Relaxed structures: Mo3Ti on amorphous HfO2

The learned potential PET-MAD made the oxide and the electrode by melting and quenching. DFT then relaxed the atoms toward forces of 0.1 eV/Å.

A periodic stack of oxide and electrode (Hf42Mo56O84Ti19), relaxed in r2SCAN:
201
Lattice="10.5 0 0 0 10.5 0 0 0 26.2128" pbc="T T T"
O 0.299 9.748 0.021
O 9.153 2.829 0.082
Hf 4.158 5.429 0.124
Hf 5.716 10.449 0.278
Hf 7.171 6.812 0.817
O 7.303 8.989 0.774
O 1.659 2.037 1.003
O 0.418 7.502 1.204
O 5.853 5.437 1.447
O 9.334 0.531 1.748
O 3.713 4.085 1.658
O 0.827 4.416 1.698
O 3.524 6.685 1.708
O 4.854 9.332 1.72
O 2.108 9.776 1.843
O 6.418 0.924 2.038
O 8.781 6.218 2.138
Hf 0.189 9.357 2.083
Hf 2.23 3.131 2.63
Hf 0.22 6.019 2.651
O 6.709 7.455 2.766
Hf 3.411 8.463 2.811
Hf 7.047 9.434 2.818
Hf 4.717 5.36 3.116
O 9.01 8.59 3.311
O 3.145 1.516 3.507
Hf 5.125 1.464 3.514
Hf 9.309 1.591 3.514
O 1.432 7.491 3.53
O 0.59 2.488 3.784
O 5.438 3.48 3.765
O 0.075 -0.001 3.974
O 2.844 4.684 4.011
Hf 8.156 6.696 4.111
O 4.429 7.165 4.148
O 5.557 10.051 4.103
O 9.716 5.283 4.328
O 8.011 0.239 4.415
O 2.644 9.495 4.597
O 8.263 2.94 4.655
O 6.496 5.625 4.686
Hf 1.675 0.876 5.104
O 7.285 8.165 5.348
Hf 9.365 9.361 5.385
O 5.622 1.67 5.502
O 10.093 7.561 5.509
Hf 6.441 3.62 5.648
Hf 1.612 8.035 5.568
O 2.617 2.566 5.927
Hf 9.661 3.838 6.024
Hf 2.857 4.603 6.047
Hf 5.357 7.057 5.978
Hf 6.501 10.316 6.029
O 3.078 6.721 6.204
O 0.037 1.961 6.262
O 0.726 9.809 6.283
O 5.006 8.988 6.369
O 0.913 4.756 6.49
O 4.883 4.8 6.499
O 7.89 4.546 6.767
O 8.34 9.918 7.024
Mo 4.001 1.644 7.3
Ti 1.447 2.429 7.771
Mo 1.889 10.12 8.046
Mo 2.908 7.308 8.221
Ti 4.687 9.586 8.186
Mo 8.948 1.001 8.372
Ti 4.481 3.932 8.587
Mo 0.977 5.159 8.592
Mo 6.366 1.435 8.682
Mo 7.495 3.737 8.694
Mo 7.451 9.303 8.971
Mo 8.38 6.579 9.381
Mo 5.406 7.493 9.447
Mo 0.812 8.085 9.359
Mo 9.897 3.456 9.478
Mo 3.637 1.447 9.7
Mo 0.878 0.626 9.935
Ti 2.837 6.033 10.342
Mo 3.33 9.222 10.333
Mo 5.754 5.346 10.42
Mo 1.648 3.344 10.639
Mo 8.464 1.458 10.745
Ti 9.305 9.146 10.788
Mo 10.349 6.194 10.923
Mo 6.08 2.549 11.044
Mo 5.696 9.986 11.026
Mo 8.072 4.369 11.295
Mo 7.433 7.258 11.409
Mo 3.884 3.947 11.797
Ti 1.601 8.642 11.94
Mo 2.78 0.93 12.079
Mo 10.241 3.672 12.42
Ti 4.442 7.009 12.354
Ti 10.394 0.846 12.481
Mo 1.659 5.706 12.742
Ti 7.54 10.357 12.742
Mo 6.042 4.909 13.176
Mo 4.963 1.976 13.259
Ti 10.083 7.949 13.521
Ti 4.259 9.591 13.459
Mo 2.018 2.989 13.561
Ti 7.831 2.557 13.696
Ti 8.813 5.426 13.672
Ti 7.088 7.901 13.922
Mo 1.518 10.285 14.247
Mo 2.478 7.58 14.31
Mo 3.688 4.821 14.637
Mo 6.171 0.185 14.944
Mo 10.357 2.291 14.996
Mo 0.77 5.414 15.043
Mo 9.113 9.996 14.987
Mo 3.243 1.528 15.192
Mo 4.938 7.218 15.331
Mo 5.951 2.995 15.528
Mo 6.875 5.539 15.637
Mo 9.061 7.111 15.923
Mo 8.943 4.076 16.216
Mo 0.867 8.202 16.218
Mo 3.563 9.454 16.162
Mo 7.999 1.154 16.488
Mo 1.596 3.485 16.626
Mo 6.719 8.631 16.702
Mo 0.757 0.438 16.806
Mo 3.01 6.468 16.868
Mo 4.193 3.567 17.169
Mo 5.113 0.687 17.254
Mo 9.409 9.413 17.616
Ti 0.388 5.794 17.723
Mo 5.333 5.794 17.842
Mo 2.776 1.422 18.036
Ti 9.928 2.49 17.977
Ti 6.894 3.115 17.955
Ti 7.854 6.193 18.068
Ti 2.458 8.891 18.392
Mo 5.128 8.412 18.464
Hf 7.262 0.313 19.526
O 9.138 10.095 19.641
Hf 1.61 3.656 19.737
O 0.534 5.452 19.706
Hf 0.51 0.34 19.815
O 6.765 2.387 19.785
O 10.387 2.33 19.949
Hf 4.634 2.608 20.002
O 5.283 6.62 19.987
O 8.031 6.579 19.996
O 2.479 1.643 20.125
O 6.188 9.181 20.122
O 3.433 4.261 20.254
O 1.993 9.401 20.374
Hf 9.611 5.913 21.034
O 5.758 4.058 21.291
Hf 6.708 7.597 21.256
O 10.188 8.011 21.266
O 4.62 1.282 21.543
O 9.053 3.946 21.522
Hf 4.41 5.509 21.515
O 7.577 1 21.594
O 1.38 3.627 21.939
Hf 1.631 8.01 21.883
Hf 2.898 0.437 21.956
O 0.748 0.711 21.965
Hf 7.268 3.013 21.966
O 2.598 6.304 21.995
Hf 10.325 2.462 22.435
O 7.436 9.061 22.466
O 8.27 6.659 22.602
O 3.307 9.053 22.62
O 5.287 7.061 22.651
O 0.23 6.081 22.801
O 3.809 4.245 23.115
Hf 9.288 8.429 23.143
Hf 7.162 0.334 23.483
Hf 1.856 4.955 23.544
O 8.604 2.033 23.617
O 6.045 2.212 23.626
O 7.572 4.341 23.604
O 0.834 8.597 23.613
O 2.891 1.157 23.849
O 0.008 3.81 24.024
Hf 9.171 5.544 24.226
Hf 4.347 8.101 24.261
O 8.877 10.072 24.261
Hf 4.177 2.682 24.362
O 5.61 9.704 24.526
O 2.903 6.539 24.797
O 9.402 7.467 24.915
O 0.581 1.51 25.041
Hf 7.313 3.285 25.24
O 2.583 3.827 25.257
O 0.593 5.611 25.399
O 2.814 9.013 25.438
Hf 1.04 7.683 25.491
O 7.239 1.113 25.634
O 5.364 3.831 25.602
O 5.436 6.994 25.651
Hf 9.352 0.771 25.837
Hf 2.183 0.432 25.9
O 7.988 5.26 25.877
Hf 0.623 3.461 26.035
O 4.136 1.171 26.084

A periodic stack of oxide and electrode (Hf42Mo56O84Ti19), relaxed in r2SCAN:
201
Lattice="10.5 0 0 0 10.5 0 0 0 25.7372" pbc="T T T"
O 6.496 9.023 0.108
Hf 5.263 3.261 0.244
Hf 7.377 0.338 0.299
O 0.692 1.085 0.346
O 9.119 8.242 0.269
O 4.412 1.314 0.425
O 6.977 2.234 0.706
O 0.923 5.881 0.899
Hf 2.389 7.489 0.852
O 3.701 9.111 0.986
O 8.765 0.198 1.7
O 9.418 3.249 1.658
O 4.053 6.668 1.736
O 6.778 6.952 1.674
O 3.999 3.367 1.808
O 6.225 4.369 1.806
Hf 5.41 8.479 1.851
O 2.352 0.674 2.116
Hf 9.785 8.677 2.171
O 6.01 10.448 2.214
Hf 0.248 1.6 2.278
O 1.347 8.425 2.266
Hf 10.329 4.937 2.423
Hf 4.216 1.353 2.542
O 9.324 6.722 2.481
Hf 7.616 3.173 2.637
O 1.188 3.399 2.701
Hf 4.5 5.075 2.857
O 8.13 8.742 3.328
O 10.492 10.294 3.339
O 6.205 2.021 3.661
O 8.422 4.715 3.676
Hf 7.491 6.757 3.657
Hf 7.598 0.124 3.786
O 8.871 1.804 3.849
O 5.709 8.11 3.822
O 2.865 5.328 3.921
Hf 1.843 9.714 4.043
O 3.864 0.048 4.164
O 3.714 2.663 4.24
O 5.82 5.483 4.301
O 1.301 1.534 4.368
O 0.43 5.19 4.386
O 0.567 7.98 4.597
Hf 1.861 3.502 4.681
O 3.078 8.182 4.824
O 6.238 10.448 5.219
Hf 1.901 6.56 5.3
O 8.518 6.954 5.363
Hf 10.153 1.128 5.497
Hf 5.012 1.619 5.456
Hf 4.809 8.987 5.548
O 8.733 10.132 5.56
Hf 9.332 5.028 5.831
O 0.916 10.033 5.938
O 10.408 3.162 6.024
Hf 9.836 8.405 6.22
O 7.425 4.483 6.281
O 2.404 4.664 6.3
Hf 5.564 5.216 6.415
O 5.56 7.323 6.504
O 4.931 3.241 6.588
O 0.315 6.468 6.691
O 4.258 0.278 6.778
Mo 8.523 0.033 7.846
Mo 0.732 10.424 8.033
Ti 10.322 2.638 8.1
Ti 6.768 7.934 8.08
Mo 2.782 5.098 8.239
Mo 7.69 4.766 8.336
Mo 4.054 7.804 8.305
Ti 1.476 7.353 8.395
Mo 5.788 10.471 8.355
Ti 4.462 3.086 8.505
Mo 9.836 5.911 8.515
Mo 3.323 10.224 8.652
Mo 7.528 1.889 9.014
Ti 9.468 8.455 9.299
Ti 5.219 5.834 9.356
Mo 2.004 1.539 9.987
Mo 9.296 3.804 10.162
Mo 9.763 0.602 10.348
Mo 1.412 4.124 10.251
Mo 1.293 9.012 10.333
Mo 7.722 6.717 10.379
Mo 5.071 1.318 10.53
Mo 6.51 3.89 10.536
Ti 5.403 8.563 10.617
Mo 7.588 9.908 10.623
Mo 3.87 3.996 10.906
Ti 3.049 6.682 10.959
Mo 0.215 6.363 11.054
Ti 3.319 9.906 11.528
Mo 7.732 2.015 11.911
Mo 5.678 6.039 11.993
Mo 10.468 2.661 12.111
Mo 9.547 8.454 12.158
Mo 8.414 5.051 12.299
Mo 0.983 0.117 12.372
Ti 2.957 2.256 12.588
Mo 5.603 0.232 12.71
Mo 1.796 7.844 12.937
Mo 5.847 3.301 13.013
Mo 7.04 8.318 13.055
Mo 1.037 4.648 13.151
Mo 9.002 0.329 13.312
Mo 4.455 7.907 13.485
Ti 3.853 4.969 13.555
Mo 9.643 6.484 14.107
Mo 2.934 10.293 14.106
Mo 8.674 3.52 14.286
Mo 6.701 5.881 14.321
Ti 0.798 1.967 14.594
Mo 7.172 1.344 14.835
Mo 0.552 9.216 14.793
Mo 4.351 2.027 14.927
Ti 1.769 6.427 15.057
Mo 8.436 8.43 15.281
Mo 5.262 10.007 15.331
Mo 2.517 3.855 15.673
Mo 9.684 0.454 15.982
Mo 6.082 3.741 15.976
Mo 10.447 4.673 16.024
Mo 4.455 5.839 16.126
Mo 2.91 8.231 16.239
Mo 5.958 7.826 16.404
Mo 2.51 0.815 16.514
Mo 7.989 5.632 16.467
Ti 8.783 2.62 16.782
Mo 10.197 7.383 16.901
Ti 7.419 10.061 17.225
Mo 5.492 1.532 17.275
Mo 1.161 2.774 17.48
Mo 4.188 9.661 17.719
Ti 1.818 6.001 17.846
Ti 1.01 9.768 17.852
Ti 4.046 3.747 18
Ti 5.904 6.258 18.483
Mo 8.389 7.755 18.561
O 9.43 2.642 18.72
Hf 8.594 4.678 18.996
O 4.797 2.218 19.194
O 7.875 9.805 19.216
Hf 7.787 1.458 19.394
Hf 3.006 1.121 19.506
O 1.949 2.941 19.464
O 4.822 4.762 19.646
O 1.949 6.067 19.848
O 1.041 0.268 19.859
O 7.472 6.17 19.871
O 5.079 7.399 19.945
O 4.1 9.981 19.876
Hf 5.954 9.338 19.987
O 7.269 3.351 20.055
O 10.213 4.54 20.312
Hf 0.211 2.58 20.39
Hf 3.743 6.183 20.703
O 9.44 7.769 20.743
O 6.514 0.856 20.952
O 9.25 1.158 20.953
Hf 5.358 3.14 20.966
Hf 10.4 9.62 21.146
Hf 0.363 6.245 21.312
O 1.43 8.165 21.427
O 3.648 2.088 21.554
Hf 7.657 7.131 21.719
O 6.213 8.653 21.943
O 4.059 4.555 22.037
O 0.9 2.366 22.242
O 8.988 5.612 22.283
O 8.713 9.665 22.366
O 6.399 5.691 22.499
O 3.825 7.165 22.524
Hf 7.751 1.081 22.617
O 1.462 5.134 22.632
O 6.533 2.9 22.681
Hf 2.643 3.155 22.959
O 0.638 10.026 23.055
Hf 2.196 8.278 23.346
O 8.94 2.626 23.403
Hf 7.844 4.363 23.412
O 0.212 7.306 23.502
Hf 4.688 5.644 23.744
O 7.867 7.799 23.8
Hf 5.603 8.988 23.849
O 6.491 0.309 24.008
O 3.699 9.55 23.987
Hf 9.601 8.95 24.144
O 2.354 1.509 24.175
Hf 0.213 1.708 24.173
O 3.909 3.917 24.547
O 0.798 3.577 24.626
Hf 0.583 5.515 24.612
O 9.005 0.397 24.67
O 2.552 6.6 24.689
O 5.489 7.155 24.785
O 6.406 4.787 24.902
O 8.969 5.425 24.978
O 1.47 8.95 25.278
Hf 7.486 6.797 25.544
Hf 2.647 0.224 25.718

A periodic stack of oxide and electrode (Hf42Mo56O84Ti19), relaxed in r2SCAN:
201
Lattice="10.5 0 0 0 10.5 0 0 0 25.5117" pbc="T T T"
O 6.059 1.124 0.096
O 0.876 0.855 0.178
Hf 0.765 4.564 0.408
O 7.458 3.163 0.788
Hf 5.887 9.735 0.763
O 6.889 5.74 1.017
O 9.528 6.198 1.047
O 1.63 6.376 1.147
O 4.47 3.027 1.316
O 9.984 3.232 1.312
O 4.2 6.457 1.449
O 1.804 9.099 1.447
O 7.234 8.236 1.517
O 3.573 0.441 1.593
Hf 10.037 1.063 1.645
O 9.665 9.508 1.792
O 2.09 4 1.887
Hf 6.201 2.084 1.997
Hf 8.352 4.561 2.016
Hf 0.22 7.786 1.978
O 7.165 0.262 2.122
Hf 5.94 6.902 2.505
O 4.974 8.89 2.487
O 1.216 1.177 2.761
Hf 3.084 2.394 2.859
Hf 2.86 5.698 2.923
Hf 3.131 9.453 2.929
O 7.687 2.846 3.245
O 7.106 5.481 3.445
O 1.843 7.731 3.426
Hf 8.075 9.474 3.387
O 4.96 1.694 3.586
O 9.686 4.997 3.593
O 9.555 7.778 3.737
O 9.441 0.664 3.77
O 3.784 4.109 3.816
O 4.448 6.712 3.987
O 6.918 7.929 4.229
O 2.949 0.213 4.475
O 1.669 2.832 4.626
O 1.736 5.498 4.709
O 7.079 0.211 4.763
Hf 0.848 0.897 4.806
Hf 8.331 6.357 4.767
Hf 8.108 1.976 4.997
Hf 0.019 4.201 5.303
Hf 1.075 7.452 5.384
Hf 5.101 0.763 5.502
O 0.495 9.494 5.516
O 8.347 4.207 5.625
O 9.989 2.18 5.803
Hf 3.093 4.043 5.835
Hf 5.06 7.339 5.772
O 10.04 6.192 5.98
O 6.441 2.377 6.076
O 3.006 7.696 6.059
O 3.881 2.252 6.158
O 6.922 6.434 6.334
O 5.135 9.322 6.294
O 4.723 5.243 6.407
O 1.308 4.194 6.92
Hf 6.702 4.331 6.869
Ti 0.026 9.547 7.438
Ti 2.478 8.111 7.897
Mo 9.966 6.923 8.049
Mo 9.696 1.703 8.08
Mo 6.812 1.712 8.204
Mo 4.268 2.294 8.217
Ti 7.303 6.949 8.266
Ti 5.049 9.825 8.265
Ti 4.183 5.068 8.403
Mo 1.642 5.739 8.403
Mo 2.046 0.179 8.493
Ti 1.509 3.02 8.556
Ti 8.813 4.205 9.113
Ti 8.195 9.562 9.058
Mo 0.578 8.092 10.141
Ti 6.011 3.44 10.203
Mo 0.424 0.27 10.35
Mo 5.805 6.013 10.263
Mo 3.237 7.035 10.294
Mo 8.422 1.733 10.385
Mo 8.594 6.939 10.439
Mo 6.163 8.579 10.396
Mo 5.826 0.658 10.474
Mo 3.22 1.634 10.494
Mo 3.194 9.548 10.462
Mo 2.984 4.24 10.558
Mo 0.493 5.416 10.598
Mo 0.211 2.877 10.908
Mo 8.695 9.64 11.45
Ti 8.464 4.41 11.993
Mo 4.439 5.391 12.398
Mo 4.438 2.563 12.538
Mo 4.42 8.028 12.464
Mo 6.935 1.735 12.626
Mo 7.111 6.983 12.59
Mo 1.726 8.756 12.618
Mo 1.689 0.863 12.698
Mo 1.823 6.167 12.727
Mo 9.726 7.095 12.72
Ti 4.22 0.06 12.898
Mo 9.683 1.714 12.878
Mo 1.981 3.488 12.911
Mo 6.809 9.594 13.188
Mo 6.349 4.255 13.556
Mo 10.29 4.483 13.803
Ti 10.005 9.715 13.753
Mo 3.933 4.35 14.656
Ti 5.638 6.801 14.69
Mo 3.066 7.168 14.842
Ti 8.273 2.972 14.895
Mo 8.373 5.815 15.008
Mo 0.335 7.338 14.972
Mo 2.925 1.739 15.077
Mo 5.627 1.657 15.096
Mo 2.176 9.723 15.093
Mo 8.028 8.388 15.247
Mo 5.114 9.596 15.197
Mo 7.938 0.448 15.332
Mo 0.303 1.788 15.272
Ti 1.421 4.708 15.734
Mo 6.411 4.472 16.239
Mo 10.06 9.713 16.524
Mo 4.045 5.926 16.945
Mo 4.088 3.467 17.004
Ti 9.233 4.063 17.235
Ti 1.657 7.652 17.199
Ti 6.679 7.1 17.312
Mo 3.948 0.814 17.351
Mo 4.266 8.737 17.387
Mo 6.726 2.308 17.464
Mo 9.212 7.631 17.491
Ti 1.409 2.603 17.639
Mo 6.555 9.764 17.607
Mo 1.604 0.049 17.734
Mo 9.162 1.541 17.709
O 3.373 7.119 18.428
O 0.848 6.703 18.799
O 4.092 4.581 18.983
O 9.19 4.775 19.116
O 6.524 6.446 19.152
O 6.225 2.843 19.468
Hf 3.979 2.583 19.633
O 1.688 3.114 19.605
Hf 0.671 4.898 19.606
O 0.685 10.244 19.64
O 9.146 8.029 19.662
Hf 7.25 4.65 19.767
O 8.977 1.522 19.898
Hf 0.615 8.349 19.932
O 6.556 10.148 19.892
Hf 7.195 8.155 20.125
Hf 4.334 9.951 20.112
Hf 4.052 6.272 20.229
Hf 0.464 1.505 20.419
O 2.7 0.932 20.581
O 2.674 8.501 20.605
Hf 7.124 1.535 20.862
O 5.209 7.962 20.955
O 4.993 1.377 21.11
O 2.441 5.471 21.067
O 5.479 5.21 21.218
O 8.007 6.135 21.448
O 7.488 3.474 21.559
O 0.067 4.829 21.572
O 0.449 7.835 21.917
O 7.318 8.825 22.105
O 1.217 2.402 22.208
O 9.915 0.37 22.351
Hf 3.308 1.318 22.483
O 4.118 9.838 22.455
Hf 2.231 8.64 22.616
O 3.589 3.306 22.726
Hf 9.694 6.324 22.727
O 7.233 0.957 22.841
Hf 1.8 4.377 22.763
Hf 6.732 5.017 22.752
O 3.639 7.288 23.137
Hf 5.464 8.402 23.054
O 1.84 0.043 23.336
Hf 8.527 9.818 23.383
Hf 0.167 1.629 23.873
O 9.252 2.962 23.867
O 6.103 6.663 23.926
O 5.979 3.563 24.036
O 8.354 5.489 24.013
O 0.672 5.61 24.001
O 9.207 7.978 24.031
O 3.616 1.37 24.543
Hf 7.531 2.213 24.482
O 1.467 3.195 24.607
O 3.176 5.057 24.648
O 1.807 8.342 24.609
O 6.858 9.05 24.608
Hf 4.145 3.286 24.835
O 8.933 0.652 24.991
Hf 3.181 6.977 25.228
Hf 7.75 7.038 25.229
O 4.313 8.865 25.202
Hf 2.531 10.236 25.384

A periodic stack of oxide and electrode (Hf42Mo56O84Ti19), relaxed in r2SCAN:
201
Lattice="10.5 0 0 0 10.5 0 0 0 25.4968" pbc="T T T"
Hf 5.501 4.706 0.133
O 8.998 8.428 0.089
O 9.535 0.465 0.22
O 4.765 0.613 0.297
Hf 3.034 7.386 0.361
Hf 3.151 2.106 0.459
O 1.217 1.476 0.818
Hf 7.291 7.405 0.874
O 7.171 0.091 1.166
O 8.937 3.21 1.212
O 4.078 5.915 1.2
O 9.054 6.113 1.296
O 1.337 6.483 1.276
O 3.11 9.162 1.385
Hf 7.152 2.275 1.691
O 5.287 3.143 1.652
O 6.576 5.659 1.831
O 5.557 8.127 1.791
O 0.551 9.558 1.825
O 2.86 3.619 1.91
Hf 5.096 10.123 1.974
Hf 9.094 9.935 2.099
O 3.416 1.089 2.371
Hf 9.056 4.707 2.746
O 8.078 8.266 2.661
O 0.352 3.608 2.825
Hf 1.859 5.207 2.764
O 8.645 1.246 2.914
Hf 2.146 10.067 3.008
Hf 5.162 6.328 3.125
O 5.817 1.15 3.263
O 7.395 3.563 3.257
Hf 4.169 2.827 3.366
O 3.188 6.482 3.69
O 0.171 5.749 3.876
O 4.089 9.585 4.011
O 1.229 0.88 4.21
O 9.383 9.744 4.196
O 5.215 4.469 4.338
O 2.464 3.819 4.373
O 6.009 7.473 4.442
O 1.704 8.705 4.448
O 8.216 5.846 4.461
Hf 0.592 2.753 4.649
Hf 7.894 8.093 4.64
Hf 8.332 1.072 4.853
O 9.107 3.231 4.927
O 3.822 1.76 5.086
O 7.098 9.942 5.098
Hf 5.259 0.334 5.308
Hf 7.144 4.117 5.289
Hf 3.392 8.125 5.515
O 6.676 2.047 5.7
Hf 0.385 9.601 5.657
Hf 10.042 5.822 5.806
O 10.017 1.081 5.943
O 9.653 7.851 5.864
Hf 2.971 4.811 6.095
O 4.243 6.378 6.102
O 1.673 6.463 6.128
O 0.774 4.122 6.264
O 4.955 9.196 6.547
Mo 2.737 1.427 6.813
O 8.377 4.994 6.813
Ti 10.161 1.075 7.885
Mo 6.398 1.903 7.854
Mo 4.842 6.516 7.984
Ti 1.529 6.973 7.974
Mo 4.239 0.282 8.119
Mo 6.437 8.649 8.063
Ti 0.906 3.676 8.19
Mo 1.766 9.587 8.188
Mo 7.794 6.44 8.262
Mo 9.603 8.36 8.258
Mo 3.55 3.279 8.497
Mo 8.582 3.453 8.453
Mo 5.805 4.291 8.818
Mo 8.048 0.269 9.032
Mo 3.754 8.337 9.473
Mo 1.778 1.345 9.592
Mo 3.027 5.651 9.617
Mo 10.306 5.592 9.827
Mo 10.323 9.996 10.273
Mo 5.933 10.126 10.339
Mo 5.748 6.897 10.353
Mo 4.406 1.76 10.483
Mo 9.701 2.406 10.505
Mo 7.671 5.081 10.482
Mo 1.092 7.679 10.462
Ti 7.074 2.271 10.599
Ti 8.277 8.105 10.703
Mo 1.814 3.513 10.864
Mo 2.611 9.918 11.1
Ti 4.698 4.376 11.326
Mo 8.269 10.483 12.067
Mo 0.565 0.921 12.327
Mo 9.408 6.112 12.265
Ti 3.499 7.549 12.323
Mo 5.873 8.995 12.539
Mo 1.796 5.653 12.554
Mo 6.475 6.422 12.744
Mo 0.299 8.441 12.695
Ti 5.784 1.794 12.811
Mo 0.019 3.868 12.804
Mo 7.4 4.063 12.79
Mo 2.904 2.675 12.991
Mo 4.094 0.035 13.282
Mo 8.547 1.871 13.567
Mo 8.127 8.266 13.784
Ti 4.333 4.937 13.927
Mo 1.868 9.848 14.149
Mo 0.653 2.147 14.62
Ti 10.385 6.853 14.833
Mo 2.57 7.158 14.908
Ti 9.707 10.138 14.864
Ti 9.205 4.085 15.007
Ti 5.277 7.926 14.968
Ti 6.592 0.159 15.119
Ti 6.371 3.179 15.099
Mo 1.692 4.511 15.157
Mo 7.184 5.87 15.198
Mo 3.734 2.023 15.256
Mo 8.082 8.172 16.184
Mo 3.824 9.963 16.185
Mo 8.475 1.637 16.433
Mo 4.427 4.909 16.418
Mo 1.203 0.766 16.475
Mo 9.651 5.675 16.938
Ti 0.89 8.626 16.919
Mo 7.562 4.173 17.241
Mo 1.57 5.925 17.325
Mo 3.74 7.694 17.327
Ti 5.379 1.938 17.414
Ti 10.413 3.065 17.552
Mo 5.956 6.562 17.62
Mo 2.862 3.279 17.702
Ti 6.05 9.381 17.676
Mo 3.074 0.869 18.083
O 0.122 8.9 18.645
Hf 10.407 0.351 18.967
O 5.851 1.772 19.355
Hf 7.847 2.067 19.391
O 10.12 2.619 19.428
O 7.516 4.027 19.396
O 3.408 7.974 19.359
O 1.666 5.789 19.468
O 5.812 6.085 19.625
Hf 0 7.102 19.644
O 6.024 9.332 19.687
O 3.35 3.949 19.769
Hf 3.778 6.015 19.867
O 8.493 7.546 19.999
O 8.685 0.129 20.122
O 3.324 0.448 20.074
Hf 1.168 3.864 20.388
O 9.788 5.354 20.629
Hf 7.67 5.653 20.576
Hf 4.364 2.326 20.678
Hf 4.153 9.193 20.737
O 0.69 0.61 20.875
O 0.874 7.884 21.148
Hf 7.478 8.957 21.074
O 7.774 2.036 21.483
O 3.841 6.96 21.716
O 2.528 2.739 21.768
O 7.018 7.094 21.936
Hf 9.532 1.156 22.011
O 10.47 3.068 21.985
O 5.374 3.407 21.956
O 1.59 5.187 22.058
O 5.603 9.107 22.238
Hf 2.149 0.736 22.316
O 4.281 0.905 22.282
O 2.735 9.297 22.258
O 7.932 4.618 22.41
O 8.5 9.861 22.645
Hf 9.916 4.881 22.73
Hf 1.859 7.391 22.746
Hf 6.921 2.863 23.161
O 10.299 6.8 23.305
Hf 5.608 7.18 23.376
O 0.436 0.51 23.482
Hf 2.931 4.286 23.47
O 6.473 0.901 23.809
O 8.874 2.063 23.843
O 4.693 5.426 23.796
Hf 4.751 10.254 23.907
O 4.046 8.214 24.307
O 2.762 0.466 24.395
O 2.259 6.014 24.356
O 1.71 3.163 24.595
Hf 7.939 10.223 24.568
O 4.224 3.247 24.709
O 10.072 4.659 24.738
O 1.327 8.291 24.749
O 6.5 8.806 24.678
O 6.737 6.241 24.824
O 6.885 3.311 25.174
Hf 10.23 2.637 25.301
Hf 10.371 6.693 25.346
Hf 0.984 10.222 25.308
